Relaxed surfaces of KPt2Te3 (R-3m)

Miller indices refer to the conventional cell with roughly a = 8.1 Å, c = 20.0 Å. A slab's termination, or an adsorbate's site, needn't be the most stable one. Unless it was free, the lattice is the bulk crystal's, which may come from another functional.

A (0001) slab (4 K, 8 Pt and 12 Te atoms), relaxed in r2SCAN:
24
Lattice="7.9815 0 0 -3.9908 6.9122 0 0 0 27.0722" pbc="T T F"
K 0 0 7.96
Te 3.991 0.058 8.874
Te 2.046 3.427 8.874
Te 5.936 3.427 8.874
Pt 2.01 1.161 10.205
Pt 5.971 1.161 10.205
Pt 0 4.608 10.183
Pt 3.991 4.591 10.205
Te 0 2.252 11.505
Te -2.041 5.786 11.505
Te 2.041 5.786 11.505
K 3.991 2.304 12.678
K 0 4.608 14.394
Te 1.95 1.126 15.567
Te 6.032 1.126 15.567
Te 3.991 4.661 15.567
Pt 0 2.321 16.867
Pt 3.991 2.304 16.89
Pt -1.98 5.751 16.867
Pt 1.98 5.751 16.867
Te -1.945 3.485 18.199
Te 1.945 3.485 18.199
Te 0 6.854 18.199
K 0 0 19.112

A (0001) slab with OH added as an adsorbate (1 H, 4 K, 1 O, 8 Pt and 12 Te atoms), relaxed in r2SCAN with the first 12 atoms held:
26
Lattice="7.9815 0 0 -3.9908 6.9122 0 0 0 27.0722" pbc="T T F"
K 0 0 6.71
Te 3.991 0.058 7.624
Te 2.046 3.427 7.624
Te 5.936 3.427 7.624
Pt 0 4.608 8.933
Pt 2.01 1.161 8.955
Pt 5.971 1.161 8.955
Pt 3.991 4.591 8.955
Te 0 2.252 10.255
Te -2.041 5.786 10.255
Te 2.041 5.786 10.255
K 3.991 2.304 11.428
K -0.03 4.616 13.133
Te 1.901 1.101 14.248
Te 5.982 1.046 14.264
Te 3.991 4.612 14.318
Pt -0.051 2.28 15.53
Pt 3.945 2.225 15.599
Pt -2.014 5.741 15.602
Pt 1.955 5.69 15.585
Te 1.891 3.422 16.894
Te 5.992 3.365 16.871
Te -0.031 6.79 16.91
K 7.887 0.066 17.979
O 6.453 2.074 18.658
H 5.709 2.194 19.26

A (0001) slab with OH added as an adsorbate (1 H, 4 K, 1 O, 8 Pt and 12 Te atoms), relaxed in r2SCAN with the first 12 atoms held:
26
Lattice="7.9815 0 0 -3.9908 6.9122 0 0 0 27.0722" pbc="T T F"
K 0 0 6.71
Te 3.991 0.058 7.624
Te 2.046 3.427 7.624
Te 5.936 3.427 7.624
Pt 0 4.608 8.933
Pt 2.01 1.161 8.955
Pt 5.971 1.161 8.955
Pt 3.991 4.591 8.955
Te 0 2.252 10.255
Te -2.041 5.786 10.255
Te 2.041 5.786 10.255
K 3.991 2.304 11.428
K -0.002 4.614 13.113
Te 1.808 1.045 14.195
Te 5.985 1.133 14.271
Te 3.962 4.631 14.279
Pt 3.896 2.265 15.515
Pt -0.04 2.312 15.574
Pt -2.018 5.73 15.58
Pt 1.958 5.749 15.571
Te -1.899 3.513 16.914
Te 1.928 3.456 16.863
Te -0.04 6.872 16.862
K 0.012 0.041 17.925
H -0.415 4.71 18.625
O -1.059 3.999 18.755

A (0001) slab with OH added as an adsorbate (1 H, 4 K, 1 O, 8 Pt and 12 Te atoms, net moment 1 μB), relaxed in r2SCAN with the first 12 atoms held:
26
Lattice="7.9815 0 0 -3.9908 6.9122 0 0 0 27.0722" pbc="T T F"
K 0 0 6.71
Te 3.991 0.058 7.624
Te 2.046 3.427 7.624
Te 5.936 3.427 7.624
Pt 0 4.608 8.933
Pt 2.01 1.161 8.955
Pt 5.971 1.161 8.955
Pt 3.991 4.591 8.955
Te 0 2.252 10.255
Te -2.041 5.786 10.255
Te 2.041 5.786 10.255
K 3.991 2.304 11.428
K 0.005 4.623 13.117
Te 1.799 1.04 14.181
Te 6.005 1.155 14.267
Te 3.984 4.646 14.278
Pt 3.91 2.28 15.496
Pt -0.022 2.333 15.583
Pt -1.997 5.74 15.595
Pt 1.975 5.766 15.565
Te 1.959 3.467 16.856
Te -0.019 6.901 16.855
Te -1.851 3.54 16.963
K 0.013 0.049 17.911
H -0.343 4.822 18.573
O -0.924 4.063 18.732

A (0001) slab with OH added as an adsorbate (1 H, 4 K, 1 O, 8 Pt and 12 Te atoms, net moment 1 μB), relaxed in r2SCAN with the first 12 atoms held:
26
Lattice="7.9815 0 0 -3.9908 6.9122 0 0 0 27.0722" pbc="T T F"
K 0 0 6.71
Te 3.991 0.058 7.624
Te 2.046 3.427 7.624
Te 5.936 3.427 7.624
Pt 0 4.608 8.933
Pt 2.01 1.161 8.955
Pt 5.971 1.161 8.955
Pt 3.991 4.591 8.955
Te 0 2.252 10.255
Te -2.041 5.786 10.255
Te 2.041 5.786 10.255
K 3.991 2.304 11.428
K 0.006 4.635 13.135
Te 1.888 1.206 14.271
Te 5.98 1.155 14.324
Te 3.97 4.697 14.252
Pt -2.016 5.812 15.542
Pt -0.053 2.379 15.599
Pt 3.93 2.374 15.617
Pt 1.98 5.786 15.612
Te 3.904 0.026 16.875
Te 1.896 3.542 16.93
Te -1.99 3.564 16.912
K 0.079 0.048 17.975
O 2.535 0.278 18.647
H 3.019 0.859 19.245

A (0001) slab with O2H added as an adsorbate (1 H, 4 K, 2 O, 8 Pt and 12 Te atoms), relaxed in r2SCAN with the first 12 atoms held:
27
Lattice="7.9815 0 0 -3.9908 6.9122 0 0 0 27.0722" pbc="T T F"
K 0 0 6.71
Te 3.991 0.058 7.624
Te 2.046 3.427 7.624
Te 5.936 3.427 7.624
Pt 0 4.608 8.933
Pt 2.01 1.161 8.955
Pt 5.971 1.161 8.955
Pt 3.991 4.591 8.955
Te 0 2.252 10.255
Te -2.041 5.786 10.255
Te 2.041 5.786 10.255
K 3.991 2.304 11.428
K -0.013 4.586 13.138
Te 1.927 1.078 14.249
Te 5.993 1.13 14.305
Te 3.918 4.65 14.272
Pt -0.02 2.28 15.572
Pt 3.92 2.291 15.6
Pt -2.033 5.722 15.553
Pt 1.928 5.754 15.582
Te 1.877 3.477 16.883
Te 5.942 3.478 16.864
Te -0.068 6.827 16.903
K 7.872 0.012 18.067
O 4.814 4.589 18.565
H 3.471 3.416 19.17
O 4.281 3.752 19.591

A (0001) slab with O2H added as an adsorbate (1 H, 4 K, 2 O, 8 Pt and 12 Te atoms, net moment 1 μB), relaxed in r2SCAN with the first 12 atoms held:
27
Lattice="7.9815 0 0 -3.9908 6.9122 0 0 0 27.0722" pbc="T T F"
K 0 0 6.71
Te 3.991 0.058 7.624
Te 2.046 3.427 7.624
Te 5.936 3.427 7.624
Pt 0 4.608 8.933
Pt 2.01 1.161 8.955
Pt 5.971 1.161 8.955
Pt 3.991 4.591 8.955
Te 0 2.252 10.255
Te -2.041 5.786 10.255
Te 2.041 5.786 10.255
K 3.991 2.304 11.428
K -0.009 4.589 13.136
Te 1.947 1.103 14.26
Te 6.012 1.124 14.301
Te 3.946 4.661 14.278
Pt -0.003 2.283 15.586
Pt 3.953 2.3 15.608
Pt -2.013 5.742 15.57
Pt 1.949 5.753 15.592
Te -1.992 3.48 16.866
Te 1.907 3.478 16.901
Te -0.042 6.841 16.917
K 7.917 0.006 18.047
O 4.818 4.593 18.691
H 3.442 3.417 19.18
O 4.252 3.718 19.634

A (0001) slab with O2H added as an adsorbate (1 H, 4 K, 2 O, 8 Pt and 12 Te atoms), relaxed in r2SCAN with the first 12 atoms held:
27
Lattice="7.9815 0 0 -3.9908 6.9122 0 0 0 27.0722" pbc="T T F"
K 0 0 6.71
Te 3.991 0.058 7.624
Te 2.046 3.427 7.624
Te 5.936 3.427 7.624
Pt 0 4.608 8.933
Pt 2.01 1.161 8.955
Pt 5.971 1.161 8.955
Pt 3.991 4.591 8.955
Te 0 2.252 10.255
Te -2.041 5.786 10.255
Te 2.041 5.786 10.255
K 3.991 2.304 11.428
K 0.004 4.594 13.125
Te 6.153 1.108 14.229
Te 1.961 1.148 14.274
Te 4.018 4.658 14.25
Pt 4.055 2.299 15.526
Pt 0.034 2.316 15.63
Pt -1.97 5.761 15.56
Pt 2.018 5.762 15.555
Te 0.022 6.882 16.831
Te -1.939 3.488 16.884
Te 1.956 3.531 16.859
K 3.966 6.711 18.06
O 1.12 4.146 18.823
H 1.118 6.007 19.066
O 1.776 5.332 19.315

A (0001) slab with O2H added as an adsorbate (1 H, 4 K, 2 O, 8 Pt and 12 Te atoms, net moment 1 μB), relaxed in r2SCAN with the first 12 atoms held:
27
Lattice="7.9815 0 0 -3.9908 6.9122 0 0 0 27.0722" pbc="T T F"
K 0 0 6.71
Te 3.991 0.058 7.624
Te 2.046 3.427 7.624
Te 5.936 3.427 7.624
Pt 0 4.608 8.933
Pt 2.01 1.161 8.955
Pt 5.971 1.161 8.955
Pt 3.991 4.591 8.955
Te 0 2.252 10.255
Te -2.041 5.786 10.255
Te 2.041 5.786 10.255
K 3.991 2.304 11.428
K -0.021 4.602 13.133
Te 1.953 1.097 14.275
Te 6.015 1.081 14.268
Te 3.987 4.627 14.3
Pt -0.007 2.283 15.549
Pt 3.98 2.258 15.613
Pt -1.997 5.738 15.595
Pt 1.962 5.712 15.569
Te -1.94 3.434 16.863
Te 1.92 3.453 16.899
Te -0.014 6.811 16.911
K 7.86 0.016 17.995
O 6.465 2.048 19.073
O -0.192 2.097 19.565
H -0.185 2.896 20.108
